Relaxed structures from a DFT study of interstitial H in amorphous InGaZnO4 of low density (5.24 g/cm³)

They can include metastable forms and reference structures, such as a clean host or a free molecule. Learned potentials proposed many of the starting structures, and made any amorphous part.

A periodic cell (24 Ga, 24 In, 96 O and 24 Zn atoms), relaxed in r2SCAN:
168
Lattice="13.1051 0 0 0 13.1051 0 0 0 13.1051" pbc="T T T"
Zn 10.62 4.594 0.035
Zn 5.055 1.902 0.093
Ga 9.656 7.698 0.058
O 5.716 12.68 0.06
O 1.323 5.494 0.213
O 0.278 10.456 0.177
O 5.204 4.038 0.313
O 11.375 8.255 0.275
O 9.288 5.969 0.48
O 5.611 9.468 0.503
Zn 7.531 10.135 0.505
Ga 4.665 11.124 0.543
In 2.496 7.192 0.558
O 3.322 1.237 0.735
Zn 12.399 12.02 0.704
O 2.816 11.409 0.926
O 10.751 12.935 0.959
O 0.146 2.765 1.165
O 6.58 6.588 1.175
O 8.699 8.785 1.213
O 8.033 11.838 1.326
O 10.103 3.438 1.521
O 6.379 1.997 1.6
Ga 0.552 4.506 1.576
In 1.839 0.151 1.666
O 12.026 5.498 1.656
Zn 5.487 8.01 1.81
Ga 8.12 5.947 1.889
O 1.212 8.243 1.948
Ga 5.654 3.713 2.05
In 12.415 7.534 1.957
Zn 1.29 10.192 2.054
Ga 9.502 12.608 2.246
In 6.442 13.021 2.175
O 3.733 7.149 2.269
In 8.475 2.615 2.401
O 5.08 11.406 2.459
O 7.295 4.385 2.592
Zn 9.822 9.322 2.619
O 0.244 11.829 2.552
Zn 12.516 1.893 2.718
O 8.278 0.702 3.109
In 10.798 4.63 3.214
O 1.352 5.089 3.158
O 1.374 1.239 3.297
O 4.361 3.865 3.303
Zn 3.27 5.49 3.39
O 9.191 6.197 3.377
O 11.326 8.459 3.426
O 10.098 11.218 3.4
O 11.087 0.838 3.512
O 2.537 10.29 3.647
O 5.621 8.581 3.76
O 5.028 0.552 3.932
O 12.316 3.333 4.049
In 3.411 8.45 3.962
Zn 5.96 10.411 4.003
In 3.694 12.021 4.065
O 9.293 3.414 4.226
In 12.105 12.242 4.183
O 7.308 11.681 4.28
O 8.7 8.93 4.421
Ga 0.477 4.52 4.715
Zn 8.127 4.891 4.655
Ga 8.856 10.778 4.734
In 4.391 2.41 4.827
O 11.794 5.832 4.781
Zn 7.047 7.913 4.929
Zn 10.471 1.968 4.992
O 3.381 6.678 4.976
In 10.305 7.441 4.968
Ga 1.421 1.471 5.085
O 1.959 3.242 5.24
In 7.119 0.455 5.261
O 6.703 6.005 5.358
O 4.562 10.791 5.497
O 0.069 0.435 5.648
O 6.404 2.376 5.568
O 3.023 0.846 5.89
Zn 4.79 5.892 5.984
O 11.427 11.681 6.03
O 9.004 0.926 6.09
O 9.401 5.884 6.178
O 4.289 3.97 6.351
O 8.81 11.016 6.522
O 0.463 4.777 6.584
O 10.699 2.955 6.689
In 11.311 4.89 6.652
Ga 2.435 4.018 6.93
O 7.369 8.326 6.931
O 10.473 8.543 6.958
Zn 9.897 12.55 6.995
O 6.228 12.674 7.005
Zn 5.873 3.253 7.248
Ga 4.84 11.455 7.161
Ga 12.691 12.6 7.209
In 7.661 6.189 7.325
Ga 8.831 9.393 7.37
In 8.932 2.51 7.576
Ga 2.624 0.811 7.761
O 5.448 6.536 7.821
O 0.226 10.939 7.811
O 2.67 5.583 7.859
In 12.213 9.275 7.93
O 7.506 4.099 7.987
Zn 0.639 5.962 8.208
Zn 5.638 8.397 8.219
O 11.204 0.065 8.327
O 0.962 0.272 8.344
O 2.325 2.65 8.271
O 0.581 7.876 8.272
O 3.714 12.491 8.275
O 5.212 10.212 8.451
Ga 6.322 0.434 8.598
O 5.231 1.917 8.55
O 11.526 5.626 8.563
O 8.043 1.014 8.792
Ga 4.045 5.949 8.987
O 8.425 10.039 9.032
O 12.432 2.852 9.114
O 8.459 6.571 9.259
Zn 1.14 11.716 9.37
Ga 11.452 1.389 9.558
Ga 1.059 3.156 9.592
O 9.865 2.615 9.694
In 10.525 7.028 9.721
O 4.973 4.58 9.802
O 3.618 7.582 9.773
O 11.165 9.008 9.804
Zn 6.665 10.465 9.792
Zn 7.088 4.678 9.914
O 1.021 4.976 9.927
Zn 11.195 4.129 10.043
In 1.645 8.155 10.067
O 6.12 12.478 10.138
Ga 5.154 2.798 10.179
Zn 4.171 11.974 10.164
O 6.256 8.507 10.278
Ga 8.369 1.805 10.458
O 0.875 10.113 10.461
Ga 7.595 7.362 10.71
In 9.5 10.157 10.729
O 6.968 2.917 10.781
O 2.362 12.421 10.822
O 10.892 5.711 11.247
O 11.623 0.988 11.343
O 1.198 2.42 11.272
O 0.115 7.511 11.297
O 4.41 1.707 11.371
O 6.968 5.841 11.475
O 9.087 8.153 11.455
In 4.58 8.578 11.571
O 8.499 0.488 11.724
In 13.093 5.498 11.663
O 4.276 10.698 11.674
O 7.642 10.763 11.674
In 12.329 9.376 11.798
O 10.923 11.048 11.814
In 2.509 1.039 11.945
Ga 7.014 12.49 11.871
O 11.991 3.68 12.07
In 2.051 10.751 12.148
O 2.52 8.671 12.18
Zn 10.327 12.917 12.187
Ga 12.825 2.042 12.466
O 4.34 6.786 12.594
Ga 5.744 5.678 12.847
O 0.581 0.384 13.094
